Relaxed structures: amorphous Ge13In8Se59Te20

A learned potential made each cell by melting and quenching, and DFT then relaxed it at 0 K.

A cell of the glass, with its volume free (Ge13In8Se59Te20), relaxed in r2SCAN+rVV10:
100
Lattice="14.5913 0 0 0 14.5913 0 0 0 14.5913" pbc="T T T"
Se 3.833 4.137 0.033
Se 2.913 7.905 0.044
Se 11.035 4.191 0.58
Te 11.314 8.399 0.567
Se 3.961 0.086 0.881
Ge 2.349 5.7 0.874
In 9.709 14.087 1.004
Se 14.203 9.101 1.463
In 1.959 10.342 1.6
Se 12.22 14.491 1.568
Te 0.348 2.289 1.895
In 3.178 2.413 1.91
Se 8.874 11.794 1.859
Se 0.839 12.853 1.901
Se 5.775 6.315 2.002
Se 8.402 1.473 2.324
Se 4.326 11.315 2.383
Ge 3.049 13.327 2.593
Te 11.143 11.14 2.89
Te 13.118 5.599 3.243
Se 2.121 5.775 3.241
Te 10.538 2.652 3.442
Ge 4.43 5.255 3.672
Se 11.78 13.452 3.7
Se 7.304 9.558 3.93
Se 4.663 2.963 3.984
Se 8.618 5.846 3.971
Ge 6.727 7.331 3.966
Se 14.116 10.918 4.339
Se 11.977 7.68 4.357
Se 1.414 9.307 4.378
Se 2.992 14.506 4.678
Se 12.969 3.865 4.953
In 5.204 10.809 5.025
Te 0.452 14.58 5.1
Se 8.472 13.16 5.179
Te 5.963 13.563 5.355
Se 5.106 6.552 5.561
Te 10.221 6.6 5.785
Se 2.819 10.134 6.003
Te 9.851 2.382 6.058
Se 7.532 3.351 6.478
Te 1.056 3.028 6.638
Te 13.189 11.201 6.642
Se 1.718 5.537 6.868
Se 9.746 10.063 7.033
Ge 9.053 12.287 7.318
Se 6.137 9.874 7.408
Te 0.368 13.197 7.463
Se 10.903 13.675 7.928
Se 13.448 7.833 7.953
Te 7.277 1.322 8.093
Se 3.987 13.211 8.205
Se 2.097 1.827 8.59
Se 12.771 1.784 8.568
Se 7.798 6.741 8.647
Se 3.888 8.117 8.606
Se 4.891 4.252 8.704
Ge 0.627 6.4 8.782
Ge 5.675 11.641 8.825
Se 7.685 12.899 9.198
Ge 5.496 6.495 9.317
Te 12.105 4.151 9.37
In 10.586 9.944 9.497
Se 11.966 7.727 9.834
Se 1.191 11.113 9.925
Te 11.938 12.416 9.912
Te 0.069 1.019 10.14
Se 8.406 2.338 10.136
Se 2.293 7.358 10.202
Ge 3.051 12.55 10.289
Se 14.296 4.877 10.371
Se 8.178 9.918 10.735
Se 4.518 3.314 10.799
Ge 7.921 7.553 10.859
Se 4.812 11.068 10.988
Se 2.668 14.536 11.527
Ge 6.658 2.793 11.691
Se 5.788 6.91 11.66
Se 9.873 6.645 11.923
Se 14.333 8.665 12.205
Ge 0.706 10.859 12.261
Se 5.835 13.639 12.295
Te 11.822 3.718 12.749
Se 13.909 12.575 13
Se 9.695 0.511 13.146
Te 12.429 1.076 13.179
Te 11.301 10.402 13.299
Se 6.154 1.185 13.356
Se 7.301 4.304 13.408
In 8.542 10.694 13.4
Se 2.683 11.108 13.569
In 1.603 13.722 13.94
Se 0.602 1.674 14.007
Se 6.75 12.443 14.091
Ge 0.526 7.869 14.267
Te 9.03 6.848 14.396
Se 7.243 8.597 14.369
Se 0.161 5.551 14.488
In 8.936 2.667 14.558

A cell of the glass, with its volume free (Ge13In8Se59Te20), relaxed in r2SCAN+rVV10:
100
Lattice="14.5951 0 0 0 14.5951 0 0 0 14.5951" pbc="T T T"
Se 13.991 1.73 0.098
Se 8.211 4.589 0.252
Se 5.942 11.573 0.423
Se 11.483 13.199 0.403
Ge 0.251 8.93 0.521
In 3.628 10.493 0.524
Te 6.725 2.453 0.598
Se 2.469 8.11 0.865
Se 3.213 14.412 0.979
Se 10.01 6.849 1.177
In 2.861 2.233 1.788
Te 5.191 6.746 1.985
Se 9.216 10.812 2.205
Te 7.048 8.989 2.337
Se 13.864 9.933 2.388
In 0.935 11.97 2.43
Se 5.294 3.025 2.586
Se 7.031 14.171 2.799
In 4.533 13.362 2.971
Se 3.284 11.067 3.215
Te 9.083 1.835 3.345
Te 11.543 3.218 3.32
Se 1.185 2.923 3.615
Ge 8.244 12.315 3.662
Se 14.372 13.838 3.777
Se 8.351 5.747 4.189
Ge 1.394 0.779 4.584
Se 2.989 7.578 4.689
Se 11.269 9.673 4.747
Se 11.764 6.126 4.944
Te 7.613 8.136 4.897
Se 6.619 11.204 5.021
Se 9.94 13.349 4.987
Se 3.676 0.241 5.055
Se 4.737 4.595 5.317
Ge 7.104 4.368 5.614
Se 8.15 2.225 5.678
Te 12.513 2.248 5.701
Te 0.538 7.773 5.715
Se 0.615 10.281 6.056
Ge 10.686 11.441 6.183
Te 4.64 6.863 6.5
Te 12.177 8.047 6.641
Te 6.451 13.221 6.731
Te 11.108 4.452 6.841
Se 0.777 0.932 6.945
Te 2.27 13.392 7.283
Se 12.488 12.349 7.47
Se 8.988 6.645 7.713
Se 7.106 5.187 7.874
Se 9.262 10.885 8.045
Te 2.819 3.328 8.078
Se 0.375 4.409 8.079
Se 5.03 11.601 8.144
Ge 0.959 10.148 8.401
Se 12.488 5.616 8.55
Se 3.07 8.972 8.734
Se 9.807 0.147 8.849
Se 5.853 0.982 8.795
Ge 10.688 12.566 9.01
Se 3.924 5.381 9.087
Se 12.696 1.568 9.285
Se 0.953 12.294 9.329
In 4.155 13.75 9.427
Te 1.673 7.095 9.823
Se 6.611 8.287 9.758
Se 14.14 8.863 9.765
Se 9.401 3.493 9.936
Ge 14.396 3.092 9.991
Ge 8.726 7.184 10.048
In 7.652 14.295 10.181
Se 10.344 8.846 10.611
Se 1.893 2.237 10.754
Ge 11.454 2.725 10.971
Se 7.512 11.804 11.002
Te 11.721 11.868 11.33
Se 8.74 5.21 11.414
Se 13.185 4.186 11.726
Se 3.417 13.353 11.816
Se 11.735 7.645 12.031
Ge 5.903 8.202 12
Se 13.85 13.882 11.971
Se 4.019 9.591 12.248
Se 5.129 5.954 12.504
Se 7.167 0.487 12.716
Se 10.57 1.465 12.753
In 2.678 7.274 12.808
In 5.767 12.775 12.757
Te 5.102 2.193 12.936
Te 1.169 0.889 12.992
Se 0.261 10.352 13.196
Te 9.675 12.362 13.16
Se 1.265 5.085 13.486
Se 7.741 8.171 13.515
Ge 12.426 0.264 13.636
Se 1.521 12.032 14.344
Se 3.158 4.082 14.479
Ge 6.558 6.302 14.497
Se 13.632 6.958 14.58
Te 11.41 8.412 14.562

A cell of the glass, with its volume free (Ge13In8Se59Te20), relaxed in r2SCAN+rVV10:
100
Lattice="14.5797 0 0 0 14.5797 0 0 0 14.5797" pbc="T T T"
Se 12.438 2.415 0.06
Te 0.941 14.189 0.709
Se 8.886 3.461 0.784
In 0.16 3.511 0.948
Ge 11.117 4.311 0.897
Se 11.143 12.923 1.172
Se 0.718 7.704 1.52
Se 4.348 13.145 1.533
Ge 3.075 11.088 1.607
In 12.555 7.098 1.715
Se 8.378 7.385 1.656
In 12.015 0.675 2.01
Se 2.266 5.906 2.123
Se 4.402 9.234 2.084
Se 11.863 9.55 2.287
Se 7.34 11.226 2.316
Te 6.99 0.453 2.452
Se 14.504 0.441 2.857
Ge 8.671 2.393 2.909
Se 11.962 4.895 3.007
Te 5.816 4.766 3.238
Ge 8.306 9.181 3.231
Se 1.087 4.255 3.287
Se 1.468 11.517 3.294
Te 8.795 13.11 3.414
In 1.104 8.996 3.829
Se 10.565 1.521 3.999
Se 10.467 9.403 4.218
Se 7.89 4.097 4.444
In 5.052 10.076 4.495
Te 12.862 11.852 4.893
Se 13.79 7.659 4.975
Se 6.977 8.459 5.023
Se 4.409 12.497 5.133
Te 3.879 4.04 5.311
Se 3.159 8.193 5.33
Se 3.11 1.554 5.585
Se 0.145 13.391 5.846
Se 13.876 2.43 5.989
Se 7.12 0.704 6.293
Se 11.581 5.464 6.526
Ge 6.171 13.104 6.589
Se 7.989 11.576 6.758
Se 11.461 11.982 7.014
Se 10.992 14.367 6.988
Ge 14.522 7.631 7.185
Se 5.487 3.788 7.263
Te 1.318 1.665 7.373
Se 5.819 6.171 7.363
Ge 13.261 4.167 7.522
Se 9.201 7.949 7.46
Te 2.161 8.914 7.596
Te 14.574 12.092 8.138
Te 8.81 0.357 8.194
Se 0.507 5.519 8.185
Ge 11.238 7.08 8.241
Se 5.686 9.048 8.239
Se 8.68 4.021 8.415
Se 12.829 8.823 8.413
Ge 7.893 6.26 8.571
Ge 6.864 11.096 8.783
Se 5.355 12.918 8.833
Se 12.342 2.897 9.359
Te 13.381 14.468 9.358
Se 2.157 12.226 9.539
Ge 10.399 4.136 10.061
Se 10.212 11.889 10.121
Se 6.545 1.592 10.16
Se 3.123 2.36 10.401
Ge 5.546 8.042 10.392
Se 11.194 6.325 10.469
Se 3.671 6.544 10.468
Se 7.591 6.916 10.837
Se 8.16 11 10.82
Se 1.306 8.672 10.983
Te 0.476 11.066 11.136
Te 10.558 14.123 11.454
Se 14.463 14.456 11.648
Ge 4.759 1.227 11.687
Se 5.353 9.878 11.845
In 1.029 2.242 11.92
Se 14.074 4.298 11.943
Se 10.022 3.292 12.202
Se 3.865 13.643 12.218
Te 4.541 4.928 12.278
In 7.856 1.872 12.372
Te 11.089 9.577 12.562
In 3.145 8.821 12.887
Se 8.714 14.062 13.139
Se 5.6 2.218 13.719
Se 0.698 5.303 13.713
Te 12.873 12.557 13.868
Te 5.544 12.764 13.919
Se 11.421 6.168 14.1
Te 13.423 9.785 14.067
Se 9.265 10.397 14.076
Se 2.028 10.891 14.106
Te 7.385 8.517 14.163
Te 4.635 6.813 14.346
Se 1.998 1.829 14.443

A cell of the glass, with its volume free (Ge13In8Se59Te20), relaxed in r2SCAN+rVV10:
100
Lattice="14.5882 0 0 0 14.5882 0 0 0 14.5882" pbc="T T T"
Se 14.357 14.497 0.308
Te 13.342 2.844 0.539
Se 10.508 1.003 0.634
Se 9.385 6.897 0.597
In 10.669 9.226 0.709
Te 1.254 10.974 0.663
Te 1.297 3.849 1.008
Se 3.173 12.623 0.988
Te 14.162 8.007 1.112
Se 6.874 14.5 1.116
In 3.12 7.106 1.394
In 6.894 7.863 1.611
Se 4.351 4.862 1.805
Se 12.929 13.283 1.757
Ge 8.513 1.483 1.865
Se 8.006 3.795 1.998
Se 4.503 9.212 2.101
Se 12.226 4.378 2.28
In 1.54 14.263 2.393
Se 12.478 9.101 2.614
Se 8.747 9.502 2.691
Se 14.558 11.964 2.857
Se 1.047 7.238 3.032
Se 3.341 1.358 3.271
Se 7.854 11.584 3.312
Se 7.041 6.667 3.94
Ge 5.123 5.328 4.021
Se 8.755 1.053 4.202
Te 4.533 12.597 4.243
Ge 7.924 3.295 4.33
Se 14.456 0.604 4.355
Se 11.224 12.772 4.429
Ge 13.225 4.069 4.457
In 3.817 8.784 4.597
Se 0.98 4.23 4.703
Ge 1.695 1.955 4.854
Se 5.684 3.291 5.116
Se 12.642 6.291 5.07
Ge 9.273 11.65 5.217
Se 1.327 9.451 5.292
Se 3.531 6.351 5.416
Se 9.117 4.895 5.692
Se 12.204 2.327 5.775
Se 5.045 10.676 5.92
Se 9.533 9.427 6.02
Se 5.339 14.212 6.004
Te 12.686 12.127 6.446
Se 1.499 13.1 6.383
Ge 10.65 3.657 7.014
Se 8.618 13.082 7.012
Se 2.502 2.066 7.123
Ge 3.308 14.421 7.224
Ge 13.314 6.41 7.339
Te 2.202 10.777 7.284
Se 12.749 8.737 7.457
Se 0.936 5.92 8.026
Se 5.993 5.954 8.019
Te 11.781 13.92 8.336
Te 9.83 10.053 8.486
Se 7.705 11.479 8.48
Te 13.769 1.249 8.587
Se 11.656 5.178 8.64
Se 7.476 2.932 8.706
Se 6.623 0.749 8.795
Se 9.772 2.318 8.836
Te 14.31 10.198 8.872
Te 8.094 7.026 9.016
Se 3.656 13.573 9.423
Se 3.52 8.662 9.546
Te 4.155 6.191 9.752
Se 3.752 2.893 10.296
Se 5.49 9.728 10.275
Ge 4.869 0.765 10.418
Te 0.27 6.315 10.452
In 12.253 3.208 10.712
Te 0.577 0.747 11.018
Se 8.892 5.635 11.025
Te 0.52 12.607 11.16
Se 0.119 3.949 11.353
Se 11.347 0.875 11.636
Se 8.566 9.766 11.63
Se 8.385 13.455 11.98
Te 12.494 12.286 12.381
Te 4.192 3.787 12.625
Te 13.718 9.821 12.691
Se 4.789 14.479 12.655
Se 7.73 2.471 12.842
In 8.394 7.412 12.826
Se 11.012 4.3 12.947
In 5.284 9.568 12.865
Ge 10.078 2.137 13.147
Se 11.959 8.116 13.138
Se 2.613 9.58 13.061
Ge 8.388 11.444 13.274
Ge 7.054 0.256 13.361
Se 2.153 7.317 13.536
Se 5.913 7.17 13.78
Te 2.791 1.969 14.155
Se 6.414 11.234 14.528
Se 10.378 11.726 14.532

A cell of the glass, with its volume free (Ge13In8Se59Te20), relaxed in r2SCAN+rVV10:
100
Lattice="14.6291 0 0 0 14.6291 0 0 0 14.6291" pbc="T T T"
In 11.644 5.336 0.112
Se 2.128 9.804 0.354
Te 6.943 0.841 0.681
Te 0.104 11.195 1.165
Se 13.051 7.235 1.295
Se 8.557 9.049 1.328
Se 4.9 2.21 1.413
Se 9.226 5.105 1.37
Se 12.719 3.46 1.71
Se 1.673 0.525 1.753
Ge 9.531 13.066 2.041
Te 2.092 6.637 2.275
Te 11.216 11.122 2.453
Se 7.256 12.519 2.51
Ge 8.818 7.057 2.644
Se 4.86 9.841 2.632
Se 10.074 0.568 2.905
Ge 7.153 10.194 2.913
Te 3.242 13.483 2.87
Te 13.583 5.436 3.021
Se 12.913 12.842 3.232
Se 3.399 4.685 3.349
Se 0.075 0.89 3.44
Se 6.623 6.737 3.526
Te 1.7 10.937 4.007
Se 10.554 7.638 4.195
Te 0.979 8.009 4.483
Se 11.412 5.545 4.647
Se 3.71 0.381 4.876
Se 7.06 3.231 4.87
Ge 1.647 1.588 5.085
Ge 9.361 0.183 5.165
Se 2.057 3.941 5.164
In 4.893 9.377 5.232
Se 7.614 9.719 5.254
Se 7.016 0.205 5.397
Ge 7.076 5.497 5.516
Te 12.971 12.625 5.823
Se 0.922 12.463 5.874
Se 9.997 12.713 5.937
In 7.274 12.31 5.98
Te 3.602 7.056 6.074
Se 10.512 1.959 6.266
Se 4.466 11.756 6.318
Ge 8.527 3.155 6.754
Se 9.069 5.498 6.858
Se 0.381 1.588 7.091
Se 5.582 5.877 7.275
Se 12.701 9.292 7.527
Te 12.832 6.7 7.783
Se 1.427 9.723 7.859
Se 4.142 1.492 8.141
Se 10.533 10.101 8.193
Ge 5.139 11.254 8.562
Se 7.236 12.436 8.642
Se 7.415 2.451 8.722
Ge 1.944 1.07 8.863
In 3.117 8.122 8.983
Se 5.608 9.03 8.958
Se 10.875 4.051 9.383
Se 12.449 12.935 9.469
In 5.476 14.389 9.525
Se 2.988 5.667 9.636
Se 1.261 13.585 9.769
Te 10.145 14.09 9.78
Te 14.562 9.802 9.916
Se 13.897 6.194 10.04
Se 13.75 0.186 10.114
Se 3.839 12.423 10.149
In 8.482 4.131 10.427
Se 7.006 6.326 10.376
Se 1.445 2.679 10.541
Te 10.417 8.887 10.474
Se 10.864 1.378 11.105
Ge 12.03 5.169 11.093
Se 2.149 9.616 11.362
Se 7.089 0.333 11.46
Te 7.347 10.639 11.836
In 3.473 5.95 12.109
Se 4.975 3.713 12.428
Te 10.146 10.83 12.397
In 0.062 1.739 12.546
Se 10.644 6.478 12.535
Te 7.291 7.373 12.653
Se 12.75 3.649 12.79
Se 8.637 3.236 12.926
Se 13.39 8.99 13.031
Se 3.595 0.075 13.102
Ge 1.084 8.529 13.23
Te 13.556 11.576 13.259
Ge 5.91 14.125 13.299
Se 4.899 7.802 13.36
Se 1.28 6.19 13.501
Se 6.122 11.728 13.763
Te 11.108 0.945 14.009
Ge 3.719 2.293 13.975
Te 6.964 4.647 14.13
Se 9.498 13.551 14.249
Se 13.459 0.026 14.268
Se 1.546 3.031 14.397

A cell of the glass, with its volume free (Ge13In8Se59Te20), relaxed in r2SCAN+rVV10:
100
Lattice="14.6807 0 0 0 14.6807 0 0 0 14.6807" pbc="T T T"
Se 9.557 5.193 0.143
Te 8.931 9.537 0.051
Se 13.823 5.511 0.255
Se 12.426 10.526 0.548
Ge 1.124 6.783 0.623
Ge 2.284 10.138 0.736
Te 2.472 0.792 1.116
Se 11.071 8.643 1.106
Se 9.604 1.812 1.573
Se 4.169 9.009 1.651
Te 5.823 11.796 1.693
Se 6.625 6.699 1.98
Se 7.1 14.068 2.026
Se 7.744 10.162 2.231
Se 5.292 2.655 2.372
Te 13.64 1.003 2.588
Se 10.442 12.971 2.636
In 8.892 5.508 2.73
Se 1.194 10.852 2.707
Te 12.772 11.814 2.657
Ge 11.09 0.553 3.034
Te 3.171 3.96 3.02
Se 1.005 6.612 2.959
Te 3.306 13.817 3.166
Ge 5.521 0.504 3.457
In 2.43 8.682 3.63
Se 8.065 3.51 4.131
Se 10.849 6.507 4.082
Se 11.897 4.399 4.265
Se 4.53 5.597 4.459
Se 14.099 2.2 4.767
Se 10.21 9.598 4.765
Se 10.528 0.876 5.328
Ge 10.087 3.207 5.283
Se 4.674 11.891 5.296
Se 0.378 12.787 5.261
Se 6.405 9.15 5.389
Se 8.42 12.629 5.63
Se 6.236 0.835 5.739
Se 13.909 8.81 5.668
Se 0.957 5.071 5.899
Se 7.297 7.051 6.036
Ge 8.36 10.319 6.06
Ge 2.953 6.224 6.17
Se 2.895 8.585 6.185
Ge 6.294 13.235 6.399
In 0.151 0.453 6.511
Ge 11.715 9.199 6.567
In 2.675 12.818 6.669
Se 2.783 0.716 6.771
In 14.385 11.017 7.056
In 13.981 6.593 7.439
Se 9.419 3.954 7.45
Se 5.119 3.668 7.609
Se 13.373 3.872 7.66
Se 11.918 11.271 7.779
Se 11.405 7.291 7.889
Se 3.946 5.588 8.338
In 6.149 7.228 8.347
Se 8.679 9.806 8.365
Se 1.809 11.239 8.609
Se 5.902 12.942 8.742
Se 13.756 0.063 8.895
Te 11.283 3.009 8.888
Te 4.02 1.883 9.219
Se 4.755 9.23 9.256
Se 0.927 7.355 9.354
Ge 7.855 11.739 9.473
Te 0.031 2.576 9.851
Se 9.555 13.363 9.851
In 0.811 13.174 10.178
Te 12.112 9.487 10.299
Se 7.388 6.886 10.645
Te 0.47 5.487 11.038
Ge 6.15 8.863 11.084
Se 2.821 14.574 11.119
Te 12.338 5.625 11.218
Te 3.767 3.552 11.496
Se 7.459 10.813 11.624
Se 12.288 11.612 11.685
Ge 8.596 14.271 11.837
Se 6.236 14.581 11.75
Se 0.856 1.046 11.968
Se 14.611 11.668 12.149
Se 9.718 1.65 12.324
Te 6.322 3.756 12.429
Se 11.943 7.831 12.378
Se 3.63 6.942 12.541
Te 12.845 2.251 12.944
Se 5.035 8.798 13.208
Te 6.109 1.366 13.815
Te 0.403 3.499 13.908
Se 9.126 13.129 13.878
Se 2.941 11.928 13.958
Se 0.85 8.777 14.081
Se 12.565 0.045 14.312
Ge 10.211 0.496 14.382
Te 7.585 6.685 14.361
Se 3.231 5.757 14.51
Te 0.987 13.438 14.578
